Relaxed structures from a DFT study of these cases:
- P in place of one Si atom in the top plane of the Co/Si-terminated CoSi2(110) surface
- P in place of one Si atom 1.9 Å below the Co/Si-terminated CoSi2(110) surface
- P in place of one Si atom 3.8 Å below the Co/Si-terminated CoSi2(110) surface

They can include metastable forms, forms that only their symmetry keeps from distorting, and reference structures, such as a clean host or a free molecule. Many lattices were held, and may come from another functional. Learned potentials proposed many of the starting structures, and made any amorphous part.

A slab (24 Co, 1 P and 47 Si atoms), relaxed in rev-vdW-DF2 with the first 24 atoms held:
72
Lattice="9.2596 0 0 -3.0865 8.73 0 0 0 23" pbc="T T F"
Si 0.772 1.091 5.5
Co 3.086 1.091 5.5
Si 5.401 1.091 5.5
Co 0 3.274 5.5
Si 2.315 3.274 5.5
Si 6.945 3.274 5.5
Si -0.772 5.456 5.5
Si 3.858 5.456 5.5
Co 6.173 5.456 5.5
Si 0.772 7.639 5.5
Co 3.086 7.639 5.5
Si 5.402 7.639 5.5
Co 0 0 7.39
Si 2.315 0 7.39
Si 6.945 0 7.39
Si -0.772 2.183 7.39
Si 3.858 2.183 7.39
Co 6.173 2.183 7.39
Si 0.772 4.365 7.39
Co 3.087 4.365 7.39
Si 5.401 4.365 7.39
Si -2.315 6.548 7.39
Co 0 6.548 7.39
Si 2.315 6.548 7.39
Si 0.767 1.09 9.29
Co 3.087 1.091 9.288
Si 5.404 1.096 9.291
Co 0.001 3.274 9.28
Si 2.315 3.274 9.286
Si 6.946 3.269 9.29
Si -0.771 5.457 9.287
Si 3.857 5.455 9.287
Co 6.173 5.456 9.288
Si 0.771 7.637 9.287
Co 3.088 7.641 9.282
Si 5.405 7.643 9.291
Co -0.001 0.002 11.184
Si 6.947 0.003 11.17
Si -0.767 2.189 11.188
Si 3.861 2.178 11.182
Co 6.175 2.183 11.184
Si 0.775 4.369 11.164
Co 3.09 4.363 11.177
Si 5.401 4.361 11.176
Co -0.004 6.55 11.177
Si 2.312 6.544 11.16
Si 6.939 6.548 11.183
Si -0.776 8.728 11.175
Co 0.02 3.302 13.033
Co 3.081 7.631 13.032
Si 0.757 1.09 13.112
Co 3.086 1.072 13.054
Si 5.413 1.098 13.105
Si 2.32 3.264 13.075
Si 6.949 3.259 13.112
Si 3.833 5.435 13.111
Co 6.155 5.45 13.058
Si -0.781 5.457 13.076
Si 0.759 7.608 13.111
Si 5.404 7.653 13.105
Si 3.874 2.161 14.934
Si 5.345 4.349 14.929
Si 2.326 6.562 14.925
Si 6.923 6.56 14.931
Si -0.765 8.677 14.933
Si 3.852 8.721 14.918
Co -0.004 0.017 14.98
Co 6.189 2.184 14.98
Si -0.721 2.255 14.978
P 0.703 4.271 15.007
Co 3.01 4.331 14.957
Co -0.006 6.466 14.957

A slab (24 Co, 1 P and 47 Si atoms), relaxed in rev-vdW-DF2 with the first 24 atoms held:
72
Lattice="9.2596 0 0 -3.0865 8.73 0 0 0 23" pbc="T T F"
Si 0.772 1.091 5.5
Co 3.086 1.091 5.5
Si 5.401 1.091 5.5
Co 0 3.274 5.5
Si 2.315 3.274 5.5
Si 6.945 3.274 5.5
Si -0.772 5.456 5.5
Si 3.858 5.456 5.5
Co 6.173 5.456 5.5
Si 0.772 7.639 5.5
Co 3.086 7.639 5.5
Si 5.402 7.639 5.5
Co 0 0 7.39
Si 2.315 0 7.39
Si 6.945 0 7.39
Si -0.772 2.183 7.39
Si 3.858 2.183 7.39
Co 6.173 2.183 7.39
Si 0.772 4.365 7.39
Co 3.087 4.365 7.39
Si 5.401 4.365 7.39
Si -2.315 6.548 7.39
Co 0 6.548 7.39
Si 2.315 6.548 7.39
Si 0.768 1.085 9.292
Co 3.087 1.088 9.277
Si 5.4 1.091 9.283
Co -0.002 3.272 9.278
Si 2.318 3.277 9.287
Si 6.934 3.273 9.286
Si -0.77 5.454 9.283
Si 3.856 5.453 9.288
Co 6.174 5.464 9.295
Si 0.775 7.628 9.286
Co 3.094 7.642 9.295
Si 5.412 7.653 9.306
Si 8.452 2.185 11.135
Si -0.756 8.696 11.135
Co 0.014 0.019 11.225
Si 6.943 0.001 11.182
Si 3.842 2.18 11.176
Co 6.151 2.178 11.181
Si 0.777 4.348 11.176
Co 3.091 4.369 11.183
Si 5.402 4.362 11.175
Si -2.312 6.545 11.182
Co 0.004 6.524 11.181
Si 2.314 6.546 11.175
Co 3.006 1.079 13.013
Co 0.017 3.193 13.013
P 0.763 1.077 13.089
Si 5.354 1.103 13.098
Si 6.951 3.237 13.107
Si 2.334 3.299 13.113
Si -0.743 5.415 13.098
Si 3.85 5.443 13.104
Co 6.182 5.439 13.063
Si 0.736 7.631 13.107
Co 3.069 7.64 13.063
Si 5.386 7.615 13.09
Co 0.036 0.05 14.888
Si 6.986 0.045 14.879
Si 5.363 4.336 14.901
Si 2.303 6.501 14.901
Si -2.284 6.601 14.879
Si 2.381 0.01 15.03
Si 3.805 2.116 14.967
Si -0.783 2.248 15.03
Co 6.141 2.178 14.964
Si 0.728 4.292 14.966
Co 3.075 4.347 14.983
Co 0.008 6.515 14.964

A slab (24 Co, 1 P and 47 Si atoms), relaxed in rev-vdW-DF2 with the first 24 atoms held:
72
Lattice="9.2596 0 0 -3.0865 8.73 0 0 0 23" pbc="T T F"
Si 0.772 1.091 5.5
Co 3.086 1.091 5.5
Si 5.401 1.091 5.5
Co 0 3.274 5.5
Si 2.315 3.274 5.5
Si 6.945 3.274 5.5
Si -0.772 5.456 5.5
Si 3.858 5.456 5.5
Co 6.173 5.456 5.5
Si 0.772 7.639 5.5
Co 3.086 7.639 5.5
Si 5.402 7.639 5.5
Co 0 0 7.39
Si 2.315 0 7.39
Si 6.945 0 7.39
Si -0.772 2.183 7.39
Si 3.858 2.183 7.39
Co 6.173 2.183 7.39
Si 0.772 4.365 7.39
Co 3.087 4.365 7.39
Si 5.401 4.365 7.39
Si -2.315 6.548 7.39
Co 0 6.548 7.39
Si 2.315 6.548 7.39
Si 0.768 1.072 9.295
Co 3.086 1.091 9.294
Si 5.401 1.091 9.283
Co -0.002 3.256 9.288
Si 2.315 3.274 9.283
Si 6.938 3.267 9.289
Si -0.754 5.438 9.261
Si 3.854 5.448 9.289
Co 6.185 5.473 9.308
Si 0.755 7.629 9.295
Co 3.07 7.631 9.288
Si 5.379 7.649 9.261
P 6.942 6.543 11.133
Si 2.336 0.031 11.189
Si 8.492 2.145 11.171
Si 3.854 2.178 11.187
Co 6.176 2.165 11.177
Si 5.372 4.323 11.156
Si 0.759 4.37 11.166
Co 3.069 4.362 11.177
Co -0.071 6.545 11.181
Si 2.278 6.539 11.171
Si 3.866 8.72 11.166
Co 6.195 8.662 11.181
Co 6.198 5.491 12.934
Co 0.003 3.262 13.019
Co 3.074 7.638 13.021
Si 0.756 1.071 13.103
Co 3.087 1.092 13.084
Si 5.417 1.099 13.105
Si 2.316 3.291 13.105
Si 6.939 3.282 13.09
Si -0.75 5.449 13.14
Si 3.869 5.453 13.089
Si 0.757 7.618 13.103
Si 5.389 7.656 13.139
Si 6.914 0.006 14.936
Si -0.748 2.196 14.938
Si 3.9 2.241 14.889
Si 0.785 4.334 14.941
Si 5.458 4.446 14.937
Si 2.318 6.57 14.934
Si -0.805 8.683 14.907
Co 6.187 2.212 14.958
Co 3.11 4.387 14.958
Co 0.003 6.536 14.982
Si 6.906 6.492 14.963
Co 6.161 8.729 14.982
